Relaxed structures: Fm-3m Al(100) on C2/m Ta2Te3(20-1)

19 cells of Al(100) on 4 of Ta2Te3(20-1), with [03-5] along [1-32]; the film is strained by +0.0% and −3.9% in the plane and +2.4% along its normal. The learned potential PET-MAD placed the film on the substrate, for up to three pairs of terminations. DFT then relaxed up to 6 Å on each side of the interface, with the rest of the substrate held and the rest of the film rigid, and the same atoms of each slab alone.

The interface (Al114Ta32Te48), relaxed in r2SCAN+rVV10:
194
Lattice="-5.2786 10.2702 0 -8.7977 -10.2702 0 0 0 38.4" pbc="T T F"
Te -8.797 -3.469 6.812
Te -5.278 -3.469 6.812
Te -7.037 6.801 6.812
Te -3.518 6.801 6.812
Te -10.561 -0.183 7.57
Te -7.042 -0.183 7.57
Te -3.523 -0.183 7.57
Te -5.283 10.087 7.57
Te -7.038 -7.047 7.65
Te -8.797 3.223 7.65
Te -5.278 3.224 7.65
Te -1.759 3.224 7.65
Ta -10.559 -4.421 8.758
Ta -7.04 -4.421 8.758
Ta -8.8 5.849 8.758
Ta -5.281 5.849 8.758
Ta -12.319 -1.868 9.108
Ta -8.8 -1.868 9.108
Ta -5.28 -1.868 9.108
Ta -1.762 -1.868 9.108
Ta -12.325 1.07 9.478
Ta -8.806 1.07 9.478
Ta -5.286 1.07 9.478
Ta -1.768 1.071 9.478
Ta -8.8 -6.638 9.792
Ta -10.559 3.633 9.792
Ta -7.04 3.633 9.792
Ta -3.521 3.633 9.792
Te -8.796 -4.027 10.896
Te -5.277 -4.027 10.896
Te -7.037 6.244 10.896
Te -3.518 6.244 10.896
Te -10.562 -0.616 11.013
Te -7.043 -0.615 11.013
Te -3.524 -0.615 11.013
Te -5.284 9.655 11.013
Te -7.038 -7.568 11.737
Te -8.798 2.702 11.737
Te -5.279 2.702 11.737
Te -1.759 2.702 11.737
Te -10.557 -3.085 14.158
Te -7.038 -3.085 14.158
Te -3.519 -3.085 14.158
Te -5.279 7.185 14.158
Te -12.315 0.189 14.832
Te -8.794 0.186 14.849
Te -1.76 0.19 14.844
Te -8.793 -6.648 14.888
Te -5.28 0.192 14.851
Te -10.554 3.616 14.891
Te -7.04 3.617 14.899
Te -3.522 3.618 14.894
Ta -8.794 -4.015 16.106
Ta -5.274 -4.011 16.112
Ta -7.037 6.26 16.116
Ta -3.523 6.257 16.109
Ta -10.568 -1.488 16.415
Ta -7.035 -1.49 16.425
Ta -3.526 -1.481 16.422
Ta -5.271 8.789 16.415
Ta -8.784 -8.778 16.702
Ta -10.563 1.482 16.707
Ta -7.039 1.49 16.719
Ta -3.513 1.494 16.714
Ta -10.549 -6.199 16.992
Ta -7.029 -6.206 16.997
Ta -8.805 4.069 17.003
Ta -5.283 4.072 17.002
Te -10.564 -3.607 18.247
Te -7.033 -3.606 18.258
Te -3.512 -3.589 18.255
Te -12.312 -0.17 18.284
Te -8.808 -0.195 18.281
Te -5.276 -0.163 18.297
Te -1.741 -0.143 18.282
Te -5.279 6.679 18.252
Te -8.798 -7.123 18.931
Te -10.551 3.141 18.944
Te -3.521 3.143 18.933
Te -7.045 3.163 18.937
Al -9.294 -1.027 21.262
Al -1.281 0.542 21.296
Al -11.343 -4.326 21.407
Al -8.663 -3.726 21.443
Al -5.97 -3.192 21.403
Al -3.261 -2.671 21.363
Al -11.975 -1.6 21.369
Al -6.618 -0.539 21.443
Al -3.957 0.002 21.425
Al -12.664 1.11 21.441
Al -5.846 8.117 21.427
Al -7.972 -6.386 21.523
Al -5.299 -5.827 21.495
Al -9.976 1.631 21.483
Al -7.296 2.105 21.508
Al -4.62 2.673 21.537
Al -1.888 3.255 21.522
Al -7.896 4.914 21.508
Al -5.221 5.401 21.48
Al -10.318 -2.665 23.45
Al -9.026 -8.095 23.468
Al -9.667 -5.369 23.507
Al -6.974 -4.808 23.53
Al -4.286 -4.272 23.513
Al -7.64 -2.132 23.484
Al -4.943 -1.602 23.478
Al -2.254 -1.051 23.453
Al -13.656 -0.517 23.47
Al -10.986 0.01 23.476
Al -8.314 0.531 23.504
Al -5.617 1.077 23.529
Al -2.916 1.623 23.491
Al -11.614 2.736 23.483
Al -8.938 3.264 23.492
Al -6.26 3.796 23.504
Al -3.56 4.342 23.497
Al -6.885 6.524 23.508
Al -4.197 7.054 23.484
Al -8.01 -6.471 25.546
Al -11.338 -4.292 25.546
Al -9.308 -1.06 25.55
Al -1.244 0.563 25.541
Al -1.893 3.266 25.545
Al -5.319 -5.93 25.56
Al -8.657 -3.762 25.562
Al -5.969 -3.216 25.566
Al -3.278 -2.673 25.553
Al -11.994 -1.589 25.551
Al -6.619 -0.517 25.569
Al -3.929 0.026 25.556
Al -12.637 1.105 25.551
Al -9.959 1.647 25.559
Al -7.271 2.184 25.556
Al -4.575 2.725 25.551
Al -7.909 4.88 25.564
Al -5.224 5.428 25.554
Al -5.874 8.135 25.556
Al -9.025 -8.084 27.599
Al -9.673 -5.381 27.599
Al -6.987 -4.841 27.599
Al -4.302 -4.3 27.599
Al -10.321 -2.679 27.599
Al -7.636 -2.138 27.599
Al -4.95 -1.598 27.599
Al -2.264 -1.057 27.599
Al -13.655 -0.517 27.599
Al -10.969 0.024 27.599
Al -8.284 0.564 27.599
Al -5.598 1.105 27.599
Al -2.913 1.645 27.599
Al -11.618 2.727 27.599
Al -8.932 3.267 27.599
Al -6.247 3.808 27.599
Al -3.561 4.348 27.599
Al -6.895 6.51 27.599
Al -4.209 7.051 27.599
Al -8.009 -6.462 29.647
Al -5.324 -5.921 29.647
Al -11.343 -4.3 29.647
Al -8.658 -3.759 29.647
Al -5.972 -3.219 29.647
Al -3.287 -2.678 29.647
Al -11.992 -1.597 29.647
Al -9.306 -1.056 29.647
Al -6.62 -0.516 29.647
Al -3.935 0.025 29.647
Al -1.249 0.565 29.647
Al -12.64 1.106 29.647
Al -9.954 1.646 29.647
Al -7.269 2.187 29.647
Al -4.583 2.727 29.647
Al -1.898 3.268 29.647
Al -7.917 4.889 29.647
Al -5.231 5.43 29.647
Al -5.88 8.133 29.647
Al -9.027 -8.085 31.708
Al -9.675 -5.382 31.708
Al -6.99 -4.842 31.708
Al -4.304 -4.301 31.708
Al -10.324 -2.68 31.708
Al -7.638 -2.139 31.708
Al -4.952 -1.599 31.708
Al -2.267 -1.058 31.708
Al -13.658 -0.517 31.708
Al -10.972 0.023 31.708
Al -8.286 0.564 31.708
Al -5.601 1.104 31.708
Al -2.915 1.645 31.708
Al -11.62 2.726 31.708
Al -8.935 3.266 31.708
Al -6.249 3.807 31.708
Al -3.563 4.347 31.708
Al -6.897 6.51 31.708
Al -4.212 7.05 31.708

The strained slab of Fm-3m Al(100) alone (Al114), relaxed in r2SCAN+rVV10:
114
Lattice="-5.2786 10.2702 0 -8.7977 -10.2702 0 0 0 24" pbc="T T F"
Al -8.004 -6.46 6.916
Al -5.318 -5.92 6.916
Al -11.338 -4.298 6.916
Al -8.652 -3.758 6.916
Al -5.966 -3.217 6.916
Al -3.281 -2.677 6.916
Al -11.986 -1.596 6.916
Al -9.3 -1.055 6.916
Al -6.615 -0.514 6.916
Al -3.929 0.026 6.916
Al -1.243 0.566 6.916
Al -12.634 1.107 6.916
Al -9.948 1.648 6.916
Al -7.263 2.188 6.916
Al -4.577 2.729 6.916
Al -1.892 3.269 6.916
Al -7.911 4.891 6.916
Al -5.225 5.431 6.916
Al -5.874 8.134 6.916
Al -9.022 -8.082 8.955
Al -9.67 -5.379 8.955
Al -6.985 -4.839 8.955
Al -4.299 -4.298 8.955
Al -10.319 -2.677 8.955
Al -7.633 -2.136 8.955
Al -4.947 -1.596 8.955
Al -2.262 -1.055 8.955
Al -13.652 -0.515 8.955
Al -10.967 0.026 8.955
Al -8.281 0.567 8.955
Al -5.596 1.107 8.955
Al -2.91 1.648 8.955
Al -11.615 2.729 8.955
Al -8.929 3.269 8.955
Al -6.244 3.81 8.955
Al -3.558 4.35 8.955
Al -6.892 6.512 8.955
Al -4.206 7.053 8.955
Al -8.003 -6.461 10.998
Al -5.317 -5.92 10.998
Al -11.336 -4.299 10.998
Al -8.651 -3.758 10.998
Al -5.965 -3.218 10.998
Al -3.28 -2.677 10.998
Al -11.985 -1.596 10.998
Al -9.299 -1.055 10.998
Al -6.614 -0.515 10.998
Al -3.928 0.026 10.998
Al -1.242 0.566 10.998
Al -12.633 1.107 10.998
Al -9.947 1.647 10.998
Al -7.262 2.188 10.998
Al -4.576 2.728 10.998
Al -1.891 3.269 10.998
Al -7.91 4.891 10.998
Al -5.224 5.431 10.998
Al -5.873 8.134 10.998
Al -9.02 -8.083 13.021
Al -9.669 -5.38 13.021
Al -6.983 -4.839 13.021
Al -4.298 -4.299 13.021
Al -10.317 -2.677 13.021
Al -7.631 -2.137 13.021
Al -4.946 -1.596 13.021
Al -2.26 -1.056 13.021
Al -13.651 -0.515 13.021
Al -10.965 0.025 13.021
Al -8.28 0.566 13.021
Al -5.594 1.107 13.021
Al -2.908 1.647 13.021
Al -11.613 2.728 13.021
Al -8.928 3.269 13.021
Al -6.242 3.809 13.021
Al -3.557 4.35 13.021
Al -6.891 6.512 13.021
Al -4.205 7.052 13.021
Al -8.005 -6.46 15.07
Al -5.32 -5.92 15.07
Al -11.339 -4.298 15.07
Al -8.653 -3.758 15.07
Al -5.968 -3.217 15.07
Al -3.282 -2.676 15.07
Al -11.987 -1.595 15.07
Al -9.302 -1.055 15.07
Al -6.616 -0.514 15.07
Al -3.93 0.026 15.07
Al -1.245 0.567 15.07
Al -12.636 1.107 15.07
Al -9.95 1.648 15.07
Al -7.264 2.188 15.07
Al -4.579 2.729 15.07
Al -1.893 3.269 15.07
Al -7.913 4.891 15.07
Al -5.227 5.431 15.07
Al -5.875 8.134 15.07
Al -9.023 -8.083 17.131
Al -9.671 -5.381 17.131
Al -6.986 -4.84 17.131
Al -4.3 -4.3 17.131
Al -10.319 -2.678 17.131
Al -7.634 -2.138 17.131
Al -4.948 -1.597 17.131
Al -2.263 -1.056 17.131
Al -13.653 -0.516 17.131
Al -10.968 0.025 17.131
Al -8.282 0.565 17.131
Al -5.596 1.106 17.131
Al -2.911 1.646 17.131
Al -11.616 2.727 17.131
Al -8.93 3.268 17.131
Al -6.245 3.808 17.131
Al -3.559 4.349 17.131
Al -6.893 6.511 17.131
Al -4.207 7.052 17.131
